Relaxed structures: I4/mcm CuAl2(110) on P63mc CdSe(10-10)

3 cells of CuAl2(110) on 2 of CdSe(10-10), with [1-1-3] along [1-21-3]; the film is strained by +2.2% and −1.9% in the plane and +0.0% along its normal. The learned potential PET-MAD placed the film on the substrate, for up to three pairs of terminations. DFT then relaxed up to 6 Å on each side of the interface, with the rest of the substrate held and the rest of the film rigid, and the same atoms of each slab alone.

The interface (36 Al, 24 Cd, 18 Cu and 24 Se atoms), relaxed in r2SCAN+rVV10:
102
Lattice="4.3285 7.0487 0 -4.3285 7.0487 0 0 0 48" pbc="T T F"
Se -2.165 4.154 7.255
Se 2.163 4.154 7.255
Cd -2.161 6.536 8.092
Cd 2.167 6.535 8.092
Cd 0 3.524 8.604
Cd 0 10.572 8.604
Se 0.001 0.805 8.723
Se 0.001 7.853 8.723
Se -0.001 4.354 11.157
Cd 0.001 7.003 11.243
Se -0.001 11.402 11.157
Cd 0.001 14.052 11.243
Se -2.164 7.919 12.435
Se 2.164 7.919 12.435
Cd -2.164 10.571 12.435
Cd 2.164 10.571 12.435
Se -2.164 4.394 14.934
Se 2.164 4.394 14.934
Cd -2.164 7.047 14.934
Cd 2.164 7.047 14.934
Se 0 0.87 16.184
Cd 0 3.523 16.184
Se 0 7.919 16.184
Cd 0 10.571 16.184
Se 0 4.394 18.683
Cd 0 7.047 18.683
Se 0 11.443 18.683
Cd 0 14.096 18.683
Se -2.164 7.919 19.932
Se 2.164 7.919 19.932
Cd -2.164 10.571 19.932
Cd 2.164 10.571 19.932
Se -2.164 4.394 22.431
Se 2.164 4.394 22.431
Cd -2.164 7.047 22.431
Cd 2.164 7.047 22.431
Cd 0 3.473 23.643
Cd 0 10.561 23.625
Se 0 0.831 23.741
Se 0 7.923 23.654
Se -0.004 4.369 26.122
Cd -0.003 7.005 26.12
Se -0.004 11.45 26.093
Cd -0.002 14.079 26.284
Cd -2.193 3.771 27.527
Cd 2.185 3.773 27.527
Se -2.112 7.975 27.462
Se 2.107 7.973 27.463
Al -1.322 7.351 29.753
Al 1.314 7.351 29.754
Al -1.288 2.787 29.929
Al 1.281 2.787 29.929
Al -3.019 4.962 29.872
Al 3.012 4.962 29.872
Al -0.003 0.356 31.035
Al -0.003 5.093 31.036
Al -0.004 9.714 31
Cu -2.163 6.222 31.847
Cu 2.156 6.222 31.847
Cu -2.141 8.573 31.85
Cu 2.134 8.573 31.85
Cu -2.172 3.878 32.013
Cu 2.165 3.877 32.013
Al -0.004 2.666 32.697
Al -0.004 7.39 32.673
Al -0.004 12.118 32.657
Al -1.362 5.102 34.031
Al 1.355 5.102 34.031
Al -2.978 7.429 33.978
Al 2.971 7.43 33.979
Al -1.351 9.752 34.026
Al 1.344 9.752 34.026
Al -0.003 2.757 35.372
Al -0.003 7.456 35.372
Al -0.003 12.155 35.372
Cu -2.168 3.933 36.142
Cu 2.16 3.933 36.142
Cu -2.169 6.282 36.142
Cu 2.16 6.283 36.142
Cu -2.168 8.632 36.142
Cu 2.16 8.632 36.142
Al -0.001 0.408 36.887
Al -0.001 5.107 36.887
Al -0.001 9.806 36.887
Al -1.371 2.754 38.228
Al 1.362 2.754 38.227
Al -2.967 5.104 38.227
Al 2.957 5.104 38.228
Al -1.371 7.453 38.228
Al 1.362 7.453 38.227
Al -0.001 0.404 39.606
Al -0.001 5.103 39.606
Al -0.001 9.802 39.606
Cu -2.166 3.928 40.326
Cu 2.162 3.927 40.324
Cu -2.166 6.277 40.324
Cu 2.163 6.277 40.326
Cu -2.166 8.627 40.326
Cu 2.162 8.627 40.324
Al -0.001 2.752 40.79
Al -0.001 7.452 40.79
Al -0.001 12.151 40.79

The strained slab of I4/mcm CuAl2(110) alone (36 Al and 18 Cu atoms), relaxed in r2SCAN+rVV10:
54
Lattice="4.3285 7.0487 0 -4.3285 7.0487 0 0 0 24" pbc="T T F"
Al -1.364 2.718 6.456
Al 1.355 2.717 6.456
Al -2.973 5.067 6.456
Al 2.965 5.067 6.456
Al -1.364 7.417 6.456
Al 1.355 7.417 6.456
Al -0.004 0.368 7.649
Al -0.004 5.067 7.649
Al -0.004 9.766 7.649
Cu -2.168 3.892 8.622
Cu 2.16 3.892 8.621
Cu -2.169 6.242 8.621
Cu 2.16 6.242 8.622
Cu -2.168 8.592 8.622
Cu 2.16 8.591 8.621
Al -0.004 2.717 9.275
Al -0.004 7.417 9.275
Al -0.004 12.116 9.275
Al -1.345 5.067 10.708
Al 1.337 5.067 10.707
Al -2.991 7.417 10.707
Al 2.983 7.417 10.708
Al -1.345 9.767 10.708
Al 1.337 9.767 10.707
Al -0.004 2.718 12.063
Al -0.004 7.417 12.063
Al -0.004 12.116 12.063
Cu -2.169 3.893 12.834
Cu 2.159 3.893 12.834
Cu -2.169 6.243 12.834
Cu 2.16 6.243 12.834
Cu -2.169 8.592 12.834
Cu 2.159 8.592 12.834
Al -0.002 0.369 13.579
Al -0.002 5.068 13.579
Al -0.002 9.767 13.579
Al -1.372 2.714 14.92
Al 1.361 2.714 14.919
Al -2.967 5.064 14.919
Al 2.956 5.064 14.92
Al -1.372 7.413 14.92
Al 1.361 7.413 14.919
Al -0.002 0.364 16.297
Al -0.002 5.063 16.297
Al -0.002 9.762 16.297
Cu -2.166 3.888 17.017
Cu 2.162 3.888 17.015
Cu -2.167 6.237 17.015
Cu 2.162 6.238 17.017
Cu -2.166 8.587 17.017
Cu 2.162 8.587 17.015
Al -0.002 2.713 17.482
Al -0.002 7.412 17.482
Al -0.002 12.111 17.482

The interface (36 Al, 24 Cd, 18 Cu and 24 Se atoms), relaxed in r2SCAN+rVV10:
102
Lattice="4.3285 7.0487 0 -4.3285 7.0487 0 0 0 48" pbc="T T F"
Se -2.165 4.154 7.381
Se 2.163 4.154 7.381
Cd -2.161 6.536 8.218
Cd 2.167 6.535 8.218
Cd 0 3.524 8.73
Cd 0 10.572 8.73
Se 0.001 0.805 8.849
Se 0.001 7.853 8.849
Se -0.001 4.354 11.283
Se -0.001 11.402 11.283
Cd 0.001 7.003 11.369
Cd 0.001 14.052 11.369
Se -2.164 7.919 12.561
Se 2.164 7.919 12.561
Cd -2.164 10.571 12.561
Cd 2.164 10.571 12.561
Se -2.164 4.394 15.06
Se 2.164 4.394 15.06
Cd -2.164 7.047 15.06
Cd 2.164 7.047 15.06
Se 0 0.87 16.31
Cd 0 3.523 16.31
Se 0 7.919 16.31
Cd 0 10.571 16.31
Se 0 4.394 18.809
Cd 0 7.047 18.809
Se 0 11.443 18.809
Cd 0 14.096 18.809
Se -2.164 7.919 20.058
Se 2.164 7.919 20.058
Cd -2.164 10.571 20.058
Cd 2.164 10.571 20.058
Se -2.164 4.394 22.557
Se 2.164 4.394 22.557
Cd -2.164 7.047 22.557
Cd 2.164 7.047 22.557
Se -0.008 0.839 23.826
Cd -0.003 3.479 23.755
Se -0.001 7.937 23.768
Cd -0.002 10.585 23.811
Cd -0.045 6.876 26.175
Se 0.142 4.271 26.258
Se 0.146 11.481 26.298
Cd 0.005 0.036 26.352
Se -2.078 7.891 27.545
Se 2.022 7.952 27.552
Cd -2.035 3.705 27.744
Cd -1.944 10.694 27.687
Al 0.383 8.257 29.532
Al 0.346 12.9 29.63
Al 0.326 3.585 29.682
Cu -1.818 7.09 29.942
Cu 2.561 7.082 30.005
Cu 2.497 4.728 30.146
Cu -1.816 9.441 30.141
Cu -1.834 4.729 30.166
Cu 2.55 9.443 30.197
Al 0.335 5.963 30.825
Al 0.359 1.186 30.881
Al 0.342 10.55 30.854
Al -2.643 5.917 32.188
Al 3.305 5.89 32.206
Al -1.044 8.25 32.211
Al 1.685 8.239 32.205
Al -1.013 3.595 32.282
Al 1.681 3.57 32.257
Al 0.316 5.924 33.501
Al 0.315 1.212 33.561
Al 0.313 10.56 33.566
Cu -1.858 4.734 34.349
Cu 2.491 4.732 34.343
Cu -1.855 7.074 34.309
Cu 2.479 7.076 34.303
Cu -1.85 9.426 34.34
Cu 2.475 9.426 34.333
Al 0.316 3.549 35.127
Al 0.316 8.248 35.127
Al 0.316 12.947 35.127
Al -1.032 5.897 36.448
Al 1.661 5.896 36.448
Al -2.667 8.246 36.448
Al 3.296 8.246 36.448
Al -1.032 10.596 36.448
Al 1.661 10.596 36.448
Al 0.314 3.543 37.852
Al 0.314 8.243 37.852
Al 0.314 12.942 37.852
Cu -1.848 4.722 38.535
Cu 2.477 4.721 38.537
Cu -1.851 7.07 38.537
Cu 2.481 7.071 38.535
Cu -1.848 9.421 38.535
Cu 2.477 9.42 38.537
Al 0.317 1.196 39.465
Al 0.317 5.895 39.465
Al 0.317 10.594 39.465
Al -1.07 3.546 40.67
Al 1.697 3.542 40.674
Al -2.631 5.892 40.674
Al 3.258 5.896 40.67
Al -1.07 8.245 40.67
Al 1.697 8.241 40.674

The strained slab of I4/mcm CuAl2(110) alone (36 Al and 18 Cu atoms), relaxed in r2SCAN+rVV10:
54
Lattice="4.3285 7.0487 0 -4.3285 7.0487 0 0 0 24" pbc="T T F"
Al 0.329 3.561 6.343
Al 0.328 8.261 6.343
Al 0.328 12.96 6.343
Cu -1.836 4.736 6.915
Cu 2.493 4.736 6.915
Cu -1.836 7.086 6.915
Cu 2.492 7.086 6.915
Cu -1.836 9.436 6.915
Cu 2.493 9.435 6.915
Al 0.328 1.212 7.597
Al 0.329 5.911 7.597
Al 0.329 10.61 7.597
Al -1.018 3.563 9.017
Al 1.675 3.563 9.017
Al -2.654 5.912 9.017
Al 3.31 5.912 9.017
Al -1.018 8.262 9.017
Al 1.675 8.262 9.017
Al 0.327 1.214 10.349
Al 0.327 5.913 10.349
Al 0.327 10.612 10.349
Cu -1.837 4.738 11.135
Cu 2.492 4.738 11.135
Cu -1.836 7.088 11.135
Cu 2.491 7.088 11.135
Cu -1.837 9.437 11.135
Cu 2.492 9.437 11.135
Al 0.328 3.564 11.933
Al 0.328 8.263 11.933
Al 0.328 12.962 11.933
Al -1.02 5.912 13.255
Al 1.673 5.911 13.254
Al -2.655 8.261 13.254
Al 3.308 8.261 13.255
Al -1.02 10.611 13.255
Al 1.673 10.611 13.254
Al 0.326 3.558 14.658
Al 0.326 8.257 14.658
Al 0.326 12.957 14.658
Cu -1.836 4.737 15.341
Cu 2.489 4.736 15.343
Cu -1.839 7.085 15.343
Cu 2.492 7.086 15.341
Cu -1.836 9.436 15.341
Cu 2.489 9.435 15.343
Al 0.328 1.211 16.271
Al 0.328 5.91 16.271
Al 0.329 10.609 16.271
Al -1.058 3.561 17.477
Al 1.709 3.557 17.48
Al -2.62 5.907 17.48
Al 3.27 5.91 17.477
Al -1.058 8.26 17.477
Al 1.709 8.256 17.48
